Computed properties of Ba2Cu2BiS5 (C2/m)

The starting structure is a guess, made by putting other elements into another crystal's structure, and relaxing or resizing it with learned potentials.

Method
Structure relaxed by r2SCAN in our DFT code. Also run on that structure: the hybrid HSE06 (our DFT code). Relaxed separately: PBEsol (our DFT code) and the machine-learned potential PET-MAD-S 1.6.

Computing times, on virtual CPUs of a shared AMD EPYC server
Method | k-points | One run
r2SCAN (our DFT code) | 8×8×8 | 2.3 min on 2 CPUs
r2SCAN (VASP) | 8×8×8 | not given
PBEsol (our DFT code) | 8×8×8 | 2.6 min on 1 CPU
r2SCAN+D3(BJ)-ATM (our DFT code) | 8×8×8 | 54 s on 2 CPUs
HSE06 (our DFT code) | 8×8×8 | 66 s on 16 CPUs
PET-MAD-S 1.6 | n/a | under 1 s on 1 CPU
One run is the wall time to compute the 10-atom cell from scratch, at fixed geometry with those k-points, plus any analysis of its bands, orbitals and charges, which differs between methods.

The formation energy's elemental references include the S8 molecule. HSE06 tends to make a metal's bands too wide and its moments too large, so a GGA is often nearer to measurement. The density of states is a broadened average over interpolated bands, and can be 20% or more from the value at the Fermi level itself.

Structure
{"space_group": "C2/m (No. 12)", "abc_angstrom": [13.602, 4.081, 9.436], "angles": [90, 115.32, 90], "sites": [["S", "2d", 0, 0.5, 0.5], ["S", "4i", 0.1449, 0, 0.3205], ["S", "4i", 0.385, 0, 0.0717], ["Cu", "4i", 0.5617, 0, 0.3119], ["Ba", "4i", 0.1787, 0, 0.7091], ["Bi", "2a", 0, 0, 0]]}

Properties
Property | r2SCAN | HSE06 | PBEsol | PET-MAD-S 1.6
Formation energy (eV/atom) | −1.220 | n/a | −1.082 | −1.239
Volume per atom (Å³) | 23.67 | n/a | 22.61 | 23.68
Bulk modulus (GPa) | n/a | n/a | 56 | 51
Density of states at E_F (states/eV per atom) | 0.50 | 0.23 | 0.52 | n/a
Shear modulus (GPa) | n/a | n/a | 26 | 26
Debye temperature from elasticity (K) | n/a | n/a | 254 | 251
Highest phonon at Γ (cm⁻¹) | n/a | n/a | 347 | 333

It has no band gap in r2SCAN, and the states at the Fermi level are mainly S p and Cu d. It has none in HSE06 either.

Stability
At 0 K, PBEsol finds no imaginary vibration at the zone centre.